Relaxed crystal structures

Na2Zn(SeO4)2·2H2O (P-1), relaxed in r2SCAN:
{"group": "P-1", "cell": {"a": 5.545, "b": 5.935, "c": 7.137, "alpha": 108.23, "beta": 98.69, "gamma": 107.84}, "sites": [["Na", "2i", 0.3435, 0.7198, 0.25], ["Zn", "1a", 0, 0, 0], ["H", "2i", 0.0807, 0.1533, 0.7027], ["H", "2i", 0.1407, 0.1242, 0.3893], ["Se", "2i", 0.3291, 0.6639, 0.7598], ["O", "2i", 0.0712, 0.9601, 0.2711], ["O", "2i", 0.082, 0.6595, 0.8665], ["O", "2i", 0.2848, 0.3635, 0.6278], ["O", "2i", 0.3485, 0.8296, 0.6155], ["O", "2i", 0.3993, 0.2288, 0.0508]]}

NaAlGe3O8 (Cm), relaxed in r2SCAN:
{"group": "Im", "cell": {"a": 9.668, "b": 2.876, "c": 9.613, "beta": 90.78}, "sites": [["Na", "2a", 0.99, 0, 0.99], ["Al", "2a", 0.3446, 0, 0.1601], ["Ge", "2a", 0.829, 0, 0.3508], ["Ge", "2a", 0.6477, 0, 0.8209], ["Ge", "2a", 0.1581, 0, 0.6434], ["O", "2a", 0.142, 0, 0.1923], ["O", "2a", 0.7941, 0, 0.1489], ["O", "2a", 0.8384, 0, 0.7934], ["O", "2a", 0.1946, 0, 0.8411], ["O", "2a", 0.5375, 0, 0.1584], ["O", "2a", 0.8304, 0, 0.5366], ["O", "2a", 0.4526, 0, 0.8299], ["O", "2a", 0.1569, 0, 0.4511]]}

NaAlGeO4 (Pc), relaxed in r2SCAN:
{"group": "Pn", "cell": {"a": 7.117, "b": 5.309, "c": 5.193, "beta": 90.19}, "sites": [["Ge", "2a", 0, 0.8074, 0], ["Al", "2a", 0.2492, 0.3082, -0.0016], ["Na", "2a", 0.4973, 0.7993, -0.0151], ["O", "2a", 0.9483, 0.7874, 0.3283], ["O", "2a", 0.7984, 0.7289, 0.8266], ["O", "2a", 0.1964, 0.6226, 0.9294], ["O", "2a", 0.0543, 0.1206, 0.9243]]}

NaAlGe3O8 (P1), relaxed in r2SCAN:
{"group": "P1", "cell": {"a": 6.907, "b": 2.873, "c": 7.004, "alpha": 78.16, "beta": 87.88, "gamma": 77.91}, "sites": [["Na", "1a", 0.95, 0.275, 0], ["Al", "1a", 0.4793, 0.857, 0.8155], ["Ge", "1a", 0.1543, 0.6669, 0.5216], ["Ge", "1a", 0.443, 0.1966, 0.1728], ["Ge", "1a", 0.7761, 0.3739, 0.4853], ["O", "1a", 0.3079, 0.8264, 0.0494], ["O", "1a", 0.9176, 0.8698, 0.3538], ["O", "1a", 0.6082, 0.2215, 0.9554], ["O", "1a", 0.0101, 0.1767, 0.6472], ["O", "1a", 0.6706, 0.8584, 0.6211], ["O", "1a", 0.342, 0.4804, 0.7062], ["O", "1a", 0.257, 0.1875, 0.3771], ["O", "1a", 0.5825, 0.5658, 0.2939]]}

NaAlTi2GeO8 (Cm), relaxed in r2SCAN:
{"group": "Im", "cell": {"a": 9.757, "b": 2.921, "c": 9.896, "beta": 90.35}, "sites": [["Na", "2a", 0.99, 0, 0.99], ["Al", "2a", 0.3465, 0, 0.1649], ["Ti", "2a", 0.8293, 0, 0.3569], ["Ge", "2a", 0.6499, 0, 0.8164], ["Ti", "2a", 0.1629, 0, 0.6359], ["O", "2a", 0.1481, 0, 0.19], ["O", "2a", 0.7956, 0, 0.1429], ["O", "2a", 0.8395, 0, 0.7927], ["O", "2a", 0.1975, 0, 0.8417], ["O", "2a", 0.5351, 0, 0.1563], ["O", "2a", 0.8322, 0, 0.5403], ["O", "2a", 0.4602, 0, 0.8294], ["O", "2a", 0.1598, 0, 0.443]]}
